Relaxed surfaces of CuB3S3Se (C2/m)

Miller indices refer to the conventional cell with roughly a = 16.4 Å, b = 3.2 Å, c = 9.2 Å, beta = 92.5°. A slab's termination, or an adsorbate's site, needn't be the most stable one. Unless it was free, the lattice is the bulk crystal's, which may come from another functional.

A (001) slab (12 B, 4 Cu, 12 S and 4 Se atoms), relaxed in r2SCAN with the first 15 atoms held:
32
Lattice="3.19 0 0 -1.595 8.2169 0 0 0 30.8671" pbc="T T F"
B 1.595 7.76 11.632
S 0 6.568 11.716
S 1.595 1.649 13.013
B 0 0.457 13.097
Cu 0 5.979 14.023
B 1.595 2.762 14.587
S 0 3.856 14.639
S 1.595 7.54 14.594
B 0 0.319 16.228
Se 1.595 1.64 16.341
Se 0 6.245 17.546
B 1.595 7.566 17.659
S 1.595 4.029 19.248
S 0 0.346 19.293
B 0 5.124 19.3
Se 1.595 1.671 6.441
B 0 0.876 7.27
Se 0 6.666 8.357
B 1.595 7.981 8.54
S 1.595 4.387 9.988
B 0 5.491 10.091
S 0 0.718 10.178
Cu 1.595 2.3 10.736
Cu 1.595 1.895 19.828
B 1.595 7.432 20.801
S 0 6.24 20.879
S 1.595 1.335 22.128
B 0 0.092 22.302
B 1.595 2.795 23.22
Cu 0 5.857 23.309
S 0 3.613 23.741
S 1.595 7.344 23.885

A (110) slab (24 B, 8 Cu, 24 S and 8 Se atoms), relaxed in r2SCAN:
64
Lattice="8.3703 0 0 -0.3253 9.1585 0 0 0 26.0286" pbc="T T F"
Se 1.83 3.919 6.882
S 1.825 0.674 7.1
B 2.542 2.286 7.644
S 4.244 6.753 7.689
S -0.101 6.872 7.681
Cu 2.759 8.242 7.742
S 7.587 2.19 7.934
B 0.234 3.799 8.23
B 0.322 0.712 8.342
B 7.715 5.268 8.358
B 7.566 8.347 8.481
S 3.721 2.313 9.109
Cu 5.885 1.785 9.38
B 4.946 6.843 9.356
Se 6.097 5.114 9.523
S 6.053 8.449 9.606
S 1.206 0.702 10.212
Se 1.214 3.974 10.151
B 2.364 2.248 10.442
Cu 1.806 7.871 10.497
S 3.65 6.735 10.792
S 7.013 2.217 11.329
B 7.134 5.268 11.352
S -0.217 6.917 11.392
B 6.971 8.41 11.369
B 8.04 3.83 11.51
B 8.155 0.732 11.551
S 3.149 2.262 12.183
B 4.439 6.877 12.516
Cu 5.252 1.716 12.727
Se 5.567 5.158 12.703
S 5.539 8.451 12.711
S 0.683 0.642 13.317
Se 0.655 3.936 13.325
Cu 0.97 7.378 13.301
B 1.782 2.216 13.512
S 3.073 6.832 13.845
B 6.552 5.264 14.519
B 6.437 8.362 14.477
S 6.438 2.177 14.637
B 7.621 0.684 14.66
B 7.458 3.826 14.677
S 7.578 6.876 14.699
S 2.571 2.359 15.236
Cu 4.416 1.223 15.531
B 3.858 6.845 15.586
S 5.015 8.391 15.816
Se 5.008 5.119 15.878
S 0.168 0.644 16.423
Se 0.124 3.98 16.505
Cu 0.337 7.308 16.648
B 1.276 2.25 16.673
S 2.5 6.78 16.919
B 7.026 0.746 17.548
B 6.877 3.825 17.671
B 5.9 8.381 17.686
B 5.988 5.295 17.798
S 7.004 6.904 18.095
Cu 3.463 0.852 18.287
S 6.323 2.221 18.347
S 1.978 2.341 18.34
B 3.679 6.808 18.385
S 4.396 8.42 18.929
Se 4.391 5.175 19.147

A (010) slab (42 B, 14 Cu, 42 S and 14 Se atoms), relaxed in r2SCAN:
112
Lattice="9.1642 0 0 0.5942 16.4231 0 0 0 23.7099" pbc="T T F"
S 2.26 0.228 6.522
S 7.498 16.195 6.522
Se 4.094 6.419 6.825
Se 5.665 10.005 6.825
S 7.016 3.811 7.073
S 0.853 6.501 7.135
S 8.906 9.922 7.135
S 2.742 12.612 7.073
B 5.347 0.358 7.257
B 4.412 16.065 7.257
B 8.402 0.357 7.365
B 1.356 16.066 7.365
B 2.428 5.665 7.49
B 7.33 10.758 7.49
Cu 8.014 5.651 7.584
Cu 1.744 10.773 7.584
S 7.205 7.617 8.415
B 4.149 7.748 8.435
B 5.609 8.676 8.435
S 2.554 8.806 8.415
Se 5.212 1.796 8.644
B 6.978 2.947 8.644
B 2.78 13.476 8.644
Se 4.547 14.628 8.644
S 8.491 1.654 8.725
B 1.017 7.719 8.685
B 8.741 8.705 8.685
S 1.267 14.77 8.725
S 2.606 4.287 8.761
S 7.152 12.136 8.761
Cu 1.352 2.523 8.998
Cu 8.406 13.901 8.998
Cu 7.022 6.151 10.111
Cu 2.736 10.272 10.111
S 2.253 0.657 10.166
Se 4.278 6.516 10.197
Se 5.481 9.907 10.197
S 7.505 15.766 10.166
B 5.317 0.434 10.265
B 8.435 0.455 10.306
S 7.146 3.946 10.278
B 2.516 5.434 10.307
S 0.969 6.569 10.289
S 8.789 9.855 10.289
B 7.243 10.989 10.307
S 2.613 12.477 10.278
B 1.323 15.968 10.306
B 4.441 15.989 10.265
S 8.545 1.646 11.855
Se 5.279 1.769 11.855
Cu 1.811 2.198 11.855
B 7.043 2.88 11.855
S 2.575 4.314 11.855
S 7.161 7.582 11.855
B 1.03 7.74 11.855
B 4.161 7.758 11.855
B 5.597 8.665 11.855
B 8.729 8.684 11.855
S 2.598 8.841 11.855
S 7.183 12.109 11.855
B 2.715 13.543 11.855
Cu 7.947 14.225 11.855
Se 4.48 14.654 11.855
S 1.214 14.777 11.855
B 5.317 0.434 13.444
B 8.435 0.455 13.404
S 7.146 3.946 13.432
B 2.516 5.434 13.403
S 0.969 6.569 13.421
S 8.789 9.855 13.421
B 7.243 10.989 13.403
S 2.613 12.477 13.432
B 1.323 15.968 13.404
B 4.441 15.989 13.444
S 2.253 0.657 13.544
Se 4.278 6.516 13.513
Se 5.481 9.907 13.513
S 7.505 15.766 13.544
Cu 7.022 6.151 13.599
Cu 2.736 10.272 13.599
Cu 1.352 2.523 14.712
Cu 8.406 13.901 14.712
S 2.606 4.287 14.949
S 7.152 12.136 14.949
S 8.491 1.654 14.985
B 1.017 7.719 15.025
B 8.741 8.705 15.025
S 1.267 14.77 14.985
Se 5.212 1.796 15.066
B 6.978 2.947 15.066
B 2.78 13.476 15.066
Se 4.547 14.628 15.066
S 7.205 7.617 15.295
B 4.149 7.748 15.274
B 5.609 8.676 15.274
S 2.554 8.806 15.295
Cu 8.014 5.651 16.125
Cu 1.744 10.773 16.125
B 2.428 5.665 16.22
B 7.33 10.758 16.22
B 8.402 0.357 16.345
B 1.356 16.066 16.345
B 5.347 0.358 16.453
B 4.412 16.065 16.453
S 7.016 3.811 16.637
S 0.853 6.501 16.575
S 8.906 9.922 16.575
S 2.742 12.612 16.637
Se 4.094 6.419 16.885
Se 5.665 10.005 16.885
S 2.26 0.228 17.188
S 7.498 16.195 17.188

A (100) slab (12 B, 4 Cu, 12 S and 4 Se atoms), relaxed in r2SCAN:
32
Lattice="3.19 0 0 0 9.1642 0 0 0 30.2237" pbc="T T F"
S 0 2.08 6.991
B 1.595 2.164 8.061
Cu 1.595 7.581 9.074
Se 1.595 3.953 9.186
S 1.595 0.644 9.312
B 0 0.736 10.502
B 0 3.881 10.513
S 0 6.904 10.458
B 0 5.305 11.487
B 0 8.481 11.498
S 0 2.282 11.57
S 1.595 8.604 12.681
Se 1.595 5.254 12.81
Cu 1.595 1.808 13.15
B 1.595 7.064 13.85
S 0 7.072 14.944
S 1.595 2.389 15.28
B 0 2.397 16.374
Cu 0 7.654 17.074
Se 0 4.208 17.414
S 0 0.858 17.542
B 1.595 0.98 18.726
B 1.595 4.156 18.737
S 1.595 7.179 18.653
B 1.595 5.58 19.71
B 1.595 8.725 19.721
S 1.595 2.557 19.765
S 0 8.817 20.912
Se 0 5.509 21.037
Cu 0 1.88 21.15
B 0 7.297 22.163
S 1.595 7.381 23.232
